Relaxed structures: I4/mcm Mo5Si3(100) on P6/mmm YSi2(11-20)

3 cells of Mo5Si3(100) on 5 of YSi2(11-20), with [011] along [1-10-2]; the film is strained by +0.9% and −1.8% in the plane and +0.5% along its normal. The learned potential PET-MAD placed the film on the substrate, for up to three pairs of terminations. DFT then relaxed up to 6 Å on each side of the interface, with the rest of the substrate held and the rest of the film rigid, and the same atoms of each slab alone.

The interface (90 Mo, 114 Si and 30 Y atoms), relaxed in r2SCAN+rVV10:
234
Lattice="-7.9507 7.0437 0 -11.926 -7.0437 0 0 0 40.32" pbc="T T F"
Si -9.939 -5.813 7.36
Si -17.892 -1.216 7.363
Si -13.916 -1.216 7.363
Si -9.941 -1.216 7.363
Si -5.966 -1.216 7.363
Si -13.915 1.231 7.36
Si -9.939 1.231 7.36
Si -5.964 1.231 7.36
Si -1.988 1.231 7.36
Si -9.941 5.827 7.363
Y -15.906 -3.511 7.629
Y -11.931 -3.51 7.629
Y -7.955 -3.511 7.629
Y -11.931 3.533 7.629
Y -7.955 3.533 7.629
Y -11.929 -7.038 9.418
Si -13.916 -4.719 9.444
Si -9.941 -4.719 9.444
Si -13.918 -2.314 9.447
Si -9.943 -2.314 9.447
Si -5.967 -2.314 9.447
Y -15.904 0.005 9.418
Y -11.929 0.005 9.418
Y -7.954 0.005 9.418
Y -3.978 0.005 9.418
Si -13.916 2.324 9.444
Si -9.941 2.324 9.444
Si -5.965 2.324 9.444
Si -9.943 4.73 9.447
Si -5.967 4.73 9.447
Y -11.928 -3.518 11.474
Y -7.952 -3.519 11.474
Si -17.886 -1.16 11.465
Si -13.911 -1.16 11.465
Si -9.935 -1.16 11.465
Si -5.96 -1.16 11.465
Si -1.985 -1.16 11.465
Si -17.89 1.167 11.462
Si -13.915 1.167 11.462
Si -9.94 1.167 11.462
Si -5.964 1.167 11.462
Si -1.989 1.167 11.462
Y -11.928 3.525 11.474
Y -7.952 3.525 11.474
Y -3.977 3.525 11.474
Si -9.992 -4.648 13.423
Si -5.87 -2.404 13.44
Y -15.916 -0.006 13.448
Y -11.935 -0.027 13.437
Y -7.886 -0.036 13.416
Y -3.954 -0.046 13.404
Si -13.959 -4.685 13.494
Si -13.936 -2.321 13.479
Si -9.951 -2.303 13.485
Si -13.855 2.292 13.481
Si -9.9 2.342 13.514
Si -5.957 2.354 13.476
Si -9.939 4.671 13.533
Si -5.986 4.692 13.498
Y -7.988 7.009 13.453
Y -7.896 -3.537 15.219
Si -9.969 -5.868 15.4
Y -12.031 -3.562 15.405
Y -15.948 -3.463 15.44
Si -9.911 0.984 15.407
Si -5.847 -1.316 15.476
Si -17.969 -1.191 15.55
Si -2.097 1.047 15.473
Si -5.821 1.158 15.459
Si -13.924 -1.238 15.569
Si -13.903 1.217 15.56
Y -11.868 3.412 15.592
Y -7.891 3.473 15.617
Si -9.88 5.749 15.643
Si -9.929 -1.449 15.699
Y -7.753 -0.027 17.083
Si -9.732 -4.372 17.182
Y -15.966 0.045 17.225
Y -11.92 -0.035 17.305
Si -14.086 -4.623 17.366
Y -11.866 -6.651 17.506
Y -4.074 -0.322 17.512
Si -9.854 2.002 17.541
Si -6.473 -2.703 17.729
Si -9.948 4.465 17.722
Si -5.91 4.79 17.785
Si -15.451 -2.738 18.474
Si -8.973 -2.136 18.623
Si -14.085 1.763 18.617
Si -7.5 2.484 18.563
Mo -12.553 3.828 19.304
Mo -7.942 4.933 19.329
Mo -10.349 -4.18 19.485
Mo -9.234 0.474 19.509
Mo -3.243 1.756 19.512
Mo -13.988 -0.778 19.571
Si -12.169 -2.503 19.919
Si -12.739 -4.866 19.997
Mo -6.787 -1.336 19.974
Si -1.601 -0.174 19.978
Mo -16.963 -1.263 20.083
Mo -6.14 0.961 20.095
Si -10.885 2.179 20.107
Mo -5.498 3.346 20.13
Si -10.281 4.533 20.144
Mo -7.52 -3.693 20.185
Si -11.558 -0.181 20.156
Mo -16.154 1.032 20.243
Mo -14.556 -3.126 20.886
Mo -4.037 -0.773 20.865
Mo -19.018 0.431 20.873
Mo -8.458 2.801 20.93
Mo -9.766 -1.862 20.988
Mo -13.235 1.582 20.973
Si -5.627 -2.876 21.704
Si -8.041 0.193 21.712
Si -6.804 4.895 21.714
Si -9.434 -4.436 21.817
Si -15.005 -0.609 21.788
Si -4.336 1.787 21.801
Mo -1.94 1.202 22.227
Mo -11.826 -3.851 22.257
Mo -12.559 -1.171 22.285
Mo -10.455 0.822 22.324
Mo -11.223 3.541 22.328
Mo -9.15 5.534 22.266
Mo -16.438 -2.679 22.797
Mo -7.896 -2.317 22.812
Mo -5.808 -0.351 22.807
Mo -17.237 0.031 22.831
Mo -15.108 2.004 22.821
Mo -6.606 2.362 22.788
Si -11.646 -6.42 23.337
Si -3.434 -0.917 23.34
Si -14.068 -3.292 23.361
Si -10.303 -1.746 23.39
Si -12.731 1.397 23.385
Si -8.969 2.972 23.379
Mo -9.957 -4.326 24.244
Mo -5.138 -3.033 24.213
Mo -14.411 -0.69 24.209
Mo -8.618 0.37 24.191
Mo -3.804 1.655 24.232
Mo -7.302 5.071 24.204
Mo -12.84 -4.856 24.977
Si -7.542 -3.679 24.973
Mo -12.18 -2.508 24.963
Si -16.818 -1.331 24.973
Si -6.881 -1.331 24.969
Mo -11.515 -0.16 24.977
Mo -1.579 -0.16 24.963
Si -16.157 1.017 24.969
Si -6.217 1.017 24.973
Mo -10.855 2.188 24.963
Si -5.556 3.365 24.969
Mo -10.19 4.536 24.977
Mo -15.072 -3.039 25.719
Mo -9.29 -1.976 25.717
Mo -4.471 -0.691 25.719
Mo -18.566 0.372 25.717
Mo -13.747 1.657 25.719
Mo -7.965 2.72 25.717
Si -10.944 -4.06 26.587
Si -13.415 -0.959 26.584
Si -9.619 0.636 26.587
Si -2.814 1.389 26.584
Si -12.09 3.737 26.584
Si -8.294 5.332 26.587
Mo -8.579 -4.676 27.138
Mo -6.503 -2.687 27.138
Mo -15.778 -0.339 27.138
Mo -7.254 0.019 27.138
Mo -5.178 2.009 27.138
Mo -5.929 4.715 27.138
Mo -12.471 -6.207 27.645
Mo -13.214 -3.502 27.644
Mo -11.146 -1.512 27.645
Mo -2.614 -1.154 27.644
Mo -11.889 1.194 27.644
Mo -9.821 3.184 27.645
Si -15.593 -2.913 28.168
Si -8.768 -2.103 28.168
Si -4.992 -0.565 28.168
Si -18.044 0.245 28.168
Si -14.268 1.782 28.168
Si -7.443 2.593 28.168
Mo -10.407 -4.213 29.067
Mo -13.956 -0.796 29.064
Mo -9.082 0.483 29.067
Mo -3.355 1.552 29.064
Mo -12.631 3.9 29.064
Mo -7.757 5.179 29.067
Si -12.843 -4.85 29.777
Mo -7.544 -3.682 29.801
Si -12.182 -2.502 29.78
Mo -16.82 -1.334 29.801
Mo -6.882 -1.333 29.803
Si -11.518 -0.154 29.777
Si -1.581 -0.154 29.78
Mo -16.158 1.015 29.803
Mo -6.219 1.014 29.801
Si -10.857 2.194 29.78
Mo -5.557 3.363 29.803
Si -10.193 4.542 29.777
Mo -14.6 -3.149 30.518
Mo -9.763 -1.86 30.516
Mo -3.999 -0.801 30.518
Mo -19.039 0.488 30.516
Mo -13.275 1.547 30.518
Mo -8.438 2.836 30.516
Si -9.418 -4.437 31.514
Si -5.666 -2.931 31.508
Si -14.942 -0.583 31.508
Si -8.093 0.259 31.514
Si -4.341 1.765 31.508
Si -6.768 4.954 31.514
Mo -11.826 -3.863 31.887
Mo -12.53 -1.136 31.888
Mo -10.501 0.833 31.887
Mo -1.929 1.212 31.888
Mo -11.205 3.56 31.888
Mo -9.176 5.529 31.887
Mo -16.367 -2.734 32.289
Mo -7.996 -2.301 32.29
Mo -5.766 -0.386 32.289
Mo -17.272 0.047 32.29
Mo -15.042 1.962 32.289
Mo -6.671 2.395 32.29
Si -11.685 -6.48 32.997
Si -13.993 -3.219 32.998
Si -10.36 -1.785 32.997
Si -3.392 -0.871 32.998
Si -12.668 1.477 32.998
Si -9.035 2.911 32.997

The strained slab of I4/mcm Mo5Si3(100) alone (90 Mo and 54 Si atoms), relaxed in r2SCAN+rVV10:
144
Lattice="-7.9507 7.0437 0 -11.926 -7.0437 0 0 0 26.88" pbc="T T F"
Mo -10.379 -4.287 6.807
Mo -13.956 -0.765 6.807
Mo -9.054 0.409 6.807
Mo -3.355 1.583 6.807
Mo -12.631 3.931 6.807
Mo -7.729 5.104 6.807
Si -12.83 -4.873 6.955
Si -12.167 -2.526 6.995
Si -11.505 -0.177 6.955
Si -1.566 -0.178 6.995
Si -10.842 2.17 6.995
Si -10.18 4.518 6.955
Mo -7.529 -3.699 7.349
Mo -16.805 -1.351 7.349
Mo -6.204 0.997 7.349
Mo -6.866 -1.351 7.407
Mo -16.142 0.997 7.407
Mo -5.541 3.345 7.407
Mo -14.609 -3.157 7.954
Mo -9.725 -1.893 7.952
Mo -4.008 -0.809 7.954
Mo -19.001 0.455 7.952
Mo -13.284 1.539 7.954
Mo -8.4 2.802 7.952
Si -9.375 -4.453 8.988
Si -5.683 -2.945 8.988
Si -14.958 -0.597 8.988
Si -8.05 0.243 8.988
Si -4.357 1.751 8.988
Si -6.725 4.939 8.988
Mo -11.834 -3.887 9.294
Mo -12.5 -1.164 9.295
Mo -10.509 0.808 9.294
Mo -1.899 1.184 9.295
Mo -11.175 3.532 9.295
Mo -9.184 5.504 9.294
Mo -16.378 -2.715 9.942
Mo -7.956 -2.335 9.942
Mo -5.777 -0.367 9.942
Mo -17.231 0.013 9.942
Mo -15.053 1.981 9.942
Mo -6.63 2.361 9.942
Si -11.628 -6.45 10.449
Si -10.303 -1.754 10.449
Si -8.978 2.942 10.449
Si -14.031 -3.298 10.451
Si -3.43 -0.95 10.451
Si -12.706 1.398 10.451
Mo -9.967 -4.341 11.345
Mo -14.368 -0.708 11.345
Mo -8.641 0.355 11.345
Mo -3.767 1.639 11.345
Mo -13.042 3.987 11.345
Mo -7.316 5.051 11.345
Mo -12.827 -4.874 12.085
Si -7.529 -3.698 12.081
Mo -12.167 -2.527 12.07
Si -16.805 -1.35 12.081
Si -6.868 -1.35 12.076
Mo -11.502 -0.179 12.085
Mo -1.566 -0.179 12.07
Si -16.144 0.998 12.076
Si -6.204 0.998 12.081
Mo -10.842 2.169 12.07
Si -5.543 3.346 12.076
Mo -10.177 4.517 12.085
Mo -15.059 -3.058 12.826
Mo -9.277 -1.994 12.825
Mo -4.458 -0.71 12.826
Mo -18.553 0.354 12.825
Mo -13.734 1.638 12.826
Mo -7.952 2.702 12.825
Si -10.931 -4.078 13.695
Si -13.402 -0.977 13.692
Si -9.606 0.617 13.695
Si -2.801 1.371 13.692
Si -12.077 3.719 13.692
Si -8.281 5.313 13.695
Mo -8.566 -4.695 14.245
Mo -6.49 -2.705 14.246
Mo -15.765 -0.357 14.246
Mo -7.241 0.001 14.245
Mo -5.165 1.991 14.246
Mo -5.916 4.697 14.245
Mo -12.458 -6.226 14.752
Mo -13.201 -3.52 14.752
Mo -11.133 -1.53 14.752
Mo -2.6 -1.172 14.752
Mo -11.876 1.176 14.752
Mo -9.808 3.166 14.752
Si -15.58 -2.932 15.275
Si -8.755 -2.121 15.275
Si -4.979 -0.584 15.275
Si -18.031 0.227 15.275
Si -14.255 1.764 15.275
Si -7.43 2.575 15.275
Mo -10.394 -4.231 16.175
Mo -13.943 -0.814 16.172
Mo -9.069 0.464 16.175
Mo -3.342 1.534 16.172
Mo -12.618 3.882 16.172
Mo -7.744 5.16 16.175
Si -12.83 -4.868 16.884
Mo -7.531 -3.7 16.908
Si -12.169 -2.52 16.887
Mo -16.806 -1.352 16.908
Mo -6.869 -1.352 16.91
Si -11.505 -0.173 16.884
Si -1.568 -0.172 16.887
Mo -16.145 0.996 16.91
Mo -6.206 0.996 16.908
Si -10.844 2.176 16.887
Mo -5.544 3.344 16.91
Si -10.18 4.523 16.884
Mo -14.587 -3.168 17.625
Mo -9.75 -1.878 17.623
Mo -3.986 -0.82 17.625
Mo -19.026 0.47 17.623
Mo -13.262 1.528 17.625
Mo -8.425 2.817 17.623
Si -9.405 -4.456 18.621
Si -5.653 -2.95 18.615
Si -14.929 -0.602 18.615
Si -8.08 0.24 18.621
Si -4.328 1.746 18.615
Si -6.755 4.936 18.621
Mo -11.813 -3.881 18.994
Mo -12.517 -1.154 18.995
Mo -10.488 0.815 18.994
Mo -1.916 1.194 18.995
Mo -11.192 3.542 18.995
Mo -9.163 5.51 18.994
Mo -16.354 -2.752 19.396
Mo -7.983 -2.319 19.397
Mo -5.753 -0.404 19.396
Mo -17.259 0.029 19.397
Mo -15.029 1.944 19.396
Mo -6.658 2.377 19.397
Si -11.672 -6.499 20.104
Si -13.98 -3.237 20.106
Si -10.347 -1.803 20.104
Si -3.379 -0.889 20.106
Si -12.655 1.459 20.106
Si -9.022 2.893 20.104

The interface (90 Mo, 114 Si and 30 Y atoms), relaxed in r2SCAN+rVV10:
234
Lattice="-7.9507 7.0437 0 -11.926 -7.0437 0 0 0 38.4" pbc="T T F"
Si -9.939 -5.813 6.628
Si -17.892 -1.216 6.631
Si -13.916 -1.216 6.631
Si -9.941 -1.216 6.631
Si -5.966 -1.216 6.631
Si -13.915 1.231 6.628
Si -9.939 1.231 6.628
Si -5.964 1.231 6.628
Si -1.988 1.231 6.628
Si -9.941 5.827 6.631
Y -15.906 -3.511 6.896
Y -11.931 -3.51 6.896
Y -7.955 -3.511 6.896
Y -11.931 3.533 6.896
Y -7.955 3.533 6.896
Y -11.929 -7.038 8.686
Si -13.916 -4.719 8.711
Si -9.941 -4.719 8.711
Si -13.918 -2.314 8.715
Si -9.943 -2.314 8.715
Si -5.967 -2.314 8.715
Y -15.904 0.005 8.686
Y -11.929 0.005 8.686
Y -7.954 0.005 8.686
Y -3.978 0.005 8.686
Si -13.916 2.324 8.711
Si -9.941 2.324 8.711
Si -5.965 2.324 8.711
Si -9.943 4.73 8.715
Si -5.967 4.73 8.715
Y -11.928 -3.518 10.742
Y -7.952 -3.519 10.742
Si -17.886 -1.16 10.733
Si -13.911 -1.16 10.733
Si -9.935 -1.16 10.733
Si -5.96 -1.16 10.733
Si -1.985 -1.16 10.733
Si -17.89 1.167 10.73
Si -13.915 1.167 10.73
Si -9.94 1.167 10.73
Si -5.964 1.167 10.73
Si -1.989 1.167 10.73
Y -11.928 3.525 10.742
Y -7.952 3.525 10.742
Y -3.977 3.525 10.742
Y -11.929 -6.986 12.733
Si -5.988 -2.32 12.729
Y -15.932 0.049 12.742
Y -11.896 0.048 12.738
Y -3.965 0.045 12.722
Y -7.917 0.101 12.699
Si -13.948 2.364 12.719
Si -9.886 2.396 12.716
Si -5.944 2.461 12.698
Si -9.954 -4.667 12.756
Si -13.92 -4.649 12.775
Si -13.903 -2.32 12.77
Si -9.934 -2.309 12.773
Si -9.907 4.766 12.766
Si -5.957 4.813 12.8
Y -11.936 3.576 14.458
Y -7.901 3.652 14.642
Y -7.943 -3.478 14.672
Y -15.898 -3.399 14.687
Y -11.914 -3.399 14.748
Si -9.762 -1.063 14.748
Si -6.003 -1.086 14.722
Si -5.874 1.342 14.722
Si -13.945 -1.154 14.812
Si -13.835 1.283 14.809
Si -2.049 1.259 14.828
Si -9.884 1.373 14.839
Si -10.086 -5.707 14.859
Si -1.973 -1.157 14.854
Si -17.963 -1.076 14.89
Y -11.825 -0.102 16.51
Y -15.938 0.275 16.486
Y -4.093 -0.16 16.609
Y -7.785 0.364 16.582
Si -13.581 3.492 16.824
Y -12.173 -6.791 16.875
Si -9.939 -2.302 16.881
Si -14.407 -4.689 17.02
Si -13.846 -2.356 16.952
Si -11.12 4.143 17.15
Si -5.985 5.3 17.296
Si -6.912 3.108 17.38
Si -8.302 -3.975 17.482
Si -10.053 2.125 17.879
Si -13.858 1.378 18.056
Si -10.607 -4.819 18.524
Si -6.713 -2.398 18.588
Si -9.636 -0.488 18.578
Si -5.691 1.384 18.562
Si -8.067 4.886 18.618
Si -16.174 -1.207 18.784
Mo -12.988 -3.933 19.055
Mo -13.749 -1.15 19.132
Mo -3.174 1.148 19.186
Mo -12.524 3.375 19.202
Mo -10.451 5.43 19.198
Mo -11.701 0.781 19.369
Mo -9.117 -2.728 19.624
Mo -18.403 -0.201 19.592
Mo -16.264 1.574 19.563
Mo -7.973 2.313 19.595
Mo -7.263 -0.347 19.675
Mo -5.772 4.093 19.72
Si -0.89 0.467 20.029
Si -15.267 -3.357 20.079
Si -11.495 -1.848 20.075
Si -4.794 -1 20.054
Si -10.254 2.862 20.247
Si -13.971 1.283 20.382
Mo -11.181 -4.498 20.968
Mo -6.403 -3.166 21.044
Mo -5.069 1.514 21.037
Mo -9.852 0.173 21.083
Mo -8.564 4.944 21.083
Mo -15.636 -0.885 21.171
Mo -14.064 -4.994 21.73
Si -8.78 -3.883 21.766
Mo -13.399 -2.658 21.765
Si -18.071 -1.499 21.797
Si -8.136 -1.51 21.793
Mo -2.819 -0.282 21.776
Si -17.405 0.838 21.777
Si -7.486 0.89 21.817
Si -6.828 3.206 21.795
Mo -11.479 4.442 21.804
Mo -12.74 -0.332 21.867
Mo -12.089 2.061 21.893
Mo -11.858 -6.809 22.503
Mo -10.528 -2.162 22.531
Mo -5.724 -0.818 22.519
Mo -15.02 1.519 22.595
Mo -9.207 2.575 22.561
Mo -4.393 3.835 22.552
Si -12.193 -4.234 23.387
Si -14.633 -1.111 23.444
Si -10.864 0.453 23.437
Si -4.033 1.282 23.4
Si -13.335 3.646 23.425
Si -9.563 5.175 23.415
Mo -9.824 -4.825 23.962
Mo -7.747 -2.835 23.962
Mo -17.023 -0.487 23.962
Mo -8.499 -0.129 23.962
Mo -6.422 1.861 23.962
Mo -7.174 4.567 23.962
Mo -14.459 -3.65 24.468
Mo -12.391 -1.66 24.468
Mo -3.858 -1.302 24.468
Mo -1.79 0.688 24.468
Mo -13.134 1.046 24.468
Mo -11.066 3.036 24.468
Si -10.024 -2.279 25.018
Si -6.226 -0.688 25.017
Si -19.299 0.069 25.018
Si -15.502 1.66 25.017
Si -8.698 2.416 25.018
Si -4.901 4.008 25.017
Mo -11.68 -4.363 25.888
Mo -5.896 -3.294 25.887
Mo -15.172 -0.947 25.887
Mo -10.355 0.333 25.888
Mo -4.571 1.401 25.887
Mo -9.03 5.028 25.888
Si -14.087 -5.002 26.638
Mo -8.784 -3.83 26.642
Si -13.426 -2.654 26.633
Mo -18.06 -1.482 26.642
Mo -8.124 -1.483 26.627
Si -12.762 -0.306 26.638
Si -2.825 -0.306 26.633
Mo -17.4 0.865 26.627
Mo -7.459 0.865 26.642
Si -12.101 2.042 26.633
Mo -6.799 3.213 26.627
Si -11.437 4.39 26.638
Mo -15.843 -3.296 27.345
Mo -11.008 -2.015 27.346
Mo -5.242 -0.948 27.345
Mo -0.407 0.333 27.346
Mo -14.518 1.4 27.345
Mo -9.682 2.681 27.346
Si -10.669 -4.604 28.275
Si -6.901 -3.055 28.277
Si -16.177 -0.708 28.277
Si -9.344 0.091 28.275
Si -5.576 1.64 28.277
Si -8.019 4.787 28.275
Mo -13.035 -4.015 28.764
Mo -13.811 -1.292 28.766
Mo -11.71 0.681 28.764
Mo -3.21 1.056 28.766
Mo -12.486 3.404 28.766
Mo -10.385 5.376 28.764
Mo -9.104 -2.485 29.376
Mo -7.144 -0.477 29.378
Mo -18.38 -0.137 29.376
Mo -16.419 1.871 29.378
Mo -7.779 2.21 29.376
Mo -5.819 4.219 29.378
Si -15.303 -3.404 29.733
Si -11.544 -1.902 29.734
Si -4.702 -1.056 29.733
Si -0.943 0.446 29.734
Si -13.978 1.292 29.733
Si -10.219 2.794 29.734
Mo -11.206 -4.464 30.767
Mo -6.367 -3.195 30.772
Mo -15.642 -0.847 30.772
Mo -9.881 0.232 30.767
Mo -5.042 1.501 30.772
Mo -8.556 4.928 30.767
Mo -14.087 -5.002 31.305
Mo -13.424 -2.654 31.311
Mo -12.762 -0.306 31.305
Mo -2.824 -0.306 31.311
Mo -12.099 2.042 31.311
Mo -11.437 4.389 31.305
Si -8.785 -3.829 31.666
Si -18.061 -1.481 31.666
Si -8.125 -1.481 31.674
Si -17.401 0.867 31.674
Si -7.46 0.867 31.666
Si -6.8 3.215 31.674
Mo -11.936 -6.763 31.939
Mo -10.611 -2.067 31.939
Mo -5.637 -0.906 31.937
Mo -14.912 1.442 31.937
Mo -9.286 2.628 31.939
Mo -4.312 3.79 31.937

The strained slab of I4/mcm Mo5Si3(100) alone (90 Mo and 54 Si atoms), relaxed in r2SCAN+rVV10:
144
Lattice="-7.9507 7.0437 0 -11.926 -7.0437 0 0 0 26.88" pbc="T T F"
Si -10.495 -4.513 6.754
Si -6.949 -2.965 6.753
Si -16.224 -0.615 6.753
Si -9.17 0.183 6.754
Si -5.624 1.731 6.753
Si -7.846 4.877 6.754
Mo -12.853 -3.969 7.454
Mo -13.867 -1.161 7.453
Mo -11.528 0.727 7.453
Mo -3.266 1.187 7.453
Mo -12.542 3.535 7.453
Mo -10.203 5.422 7.454
Mo -9.128 -2.36 7.871
Mo -6.991 -0.421 7.871
Mo -18.404 -0.014 7.871
Mo -16.267 1.928 7.871
Mo -7.802 2.335 7.871
Mo -5.666 4.276 7.871
Si -15.195 -3.335 8.272
Si -11.525 -1.793 8.272
Si -4.594 -0.988 8.272
Si -0.924 0.554 8.272
Si -13.87 1.36 8.272
Si -10.199 2.902 8.272
Mo -11.139 -4.379 9.236
Mo -6.304 -3.098 9.236
Mo -15.58 -0.75 9.236
Mo -9.814 0.317 9.236
Mo -4.979 1.598 9.236
Mo -8.489 5.013 9.236
Mo -14.022 -4.912 9.982
Si -8.722 -3.739 9.966
Mo -13.36 -2.564 9.99
Si -17.998 -1.391 9.966
Si -8.06 -1.391 9.973
Mo -12.697 -0.216 9.982
Mo -2.759 -0.217 9.99
Si -17.335 0.957 9.973
Si -7.397 0.957 9.966
Mo -12.035 2.131 9.99
Si -6.734 3.305 9.973
Mo -11.372 4.48 9.982
Mo -11.793 -6.733 10.712
Mo -16.252 -3.092 10.71
Mo -10.468 -2.037 10.712
Mo -5.651 -0.744 10.71
Mo -14.927 1.604 10.71
Mo -9.142 2.659 10.712
Si -12.136 -4.144 11.595
Si -14.583 -0.985 11.594
Si -10.811 0.552 11.595
Si -3.982 1.363 11.594
Si -13.258 3.711 11.594
Si -9.486 5.247 11.595
Mo -9.759 -4.734 12.128
Mo -7.683 -2.744 12.128
Mo -16.959 -0.396 12.128
Mo -8.434 -0.038 12.128
Mo -6.358 1.952 12.128
Mo -7.109 4.658 12.128
Mo -14.395 -3.559 12.634
Mo -12.326 -1.569 12.635
Mo -3.794 -1.211 12.634
Mo -1.725 0.779 12.635
Mo -13.069 1.137 12.634
Mo -11.001 3.127 12.635
Si -9.959 -2.188 13.185
Si -6.161 -0.597 13.183
Si -19.235 0.16 13.185
Si -15.437 1.751 13.183
Si -8.634 2.507 13.185
Si -4.836 4.099 13.183
Mo -11.615 -4.272 14.055
Mo -5.832 -3.203 14.053
Mo -15.107 -0.856 14.053
Mo -10.29 0.424 14.055
Mo -4.506 1.492 14.053
Mo -8.965 5.119 14.055
Si -14.023 -4.911 14.804
Mo -8.72 -3.739 14.808
Si -13.362 -2.563 14.8
Mo -17.996 -1.391 14.808
Mo -8.059 -1.392 14.793
Si -12.697 -0.215 14.804
Si -2.761 -0.215 14.8
Mo -17.335 0.956 14.793
Mo -7.395 0.956 14.808
Si -12.037 2.133 14.8
Mo -6.734 3.304 14.793
Si -11.372 4.481 14.804
Mo -12.268 -6.62 15.512
Mo -15.779 -3.205 15.511
Mo -10.943 -1.924 15.512
Mo -5.178 -0.857 15.511
Mo -14.454 1.491 15.511
Mo -9.618 2.772 15.512
Si -10.605 -4.513 16.441
Si -6.837 -2.964 16.444
Si -16.113 -0.617 16.444
Si -9.28 0.182 16.441
Si -5.512 1.731 16.444
Si -7.955 4.878 16.441
Mo -12.97 -3.924 16.93
Mo -13.746 -1.201 16.933
Mo -11.645 0.772 16.93
Mo -3.145 1.147 16.933
Mo -12.421 3.495 16.933
Mo -10.32 5.467 16.93
Mo -9.04 -2.394 17.542
Mo -7.079 -0.386 17.545
Mo -18.316 -0.046 17.542
Mo -16.355 1.962 17.545
Mo -7.715 2.301 17.542
Mo -5.754 4.31 17.545
Si -15.238 -3.313 17.9
Si -11.479 -1.811 17.901
Si -4.637 -0.965 17.9
Si -0.879 0.537 17.901
Si -13.913 1.383 17.9
Si -10.154 2.885 17.901
Mo -11.141 -4.373 18.934
Mo -6.302 -3.104 18.938
Mo -15.578 -0.756 18.938
Mo -9.816 0.323 18.934
Mo -4.977 1.592 18.938
Mo -8.491 5.019 18.934
Mo -14.022 -4.911 19.472
Mo -13.36 -2.563 19.478
Mo -12.697 -0.215 19.472
Mo -2.759 -0.215 19.478
Mo -12.035 2.133 19.478
Mo -11.372 4.481 19.472
Si -8.72 -3.738 19.833
Si -17.996 -1.39 19.833
Si -8.061 -1.39 19.841
Si -17.336 0.958 19.841
Si -7.395 0.958 19.833
Si -6.736 3.306 19.841
Mo -11.872 -6.672 20.105
Mo -16.173 -3.163 20.103
Mo -10.546 -1.976 20.105
Mo -5.572 -0.815 20.103
Mo -14.848 1.533 20.103
Mo -9.221 2.719 20.105
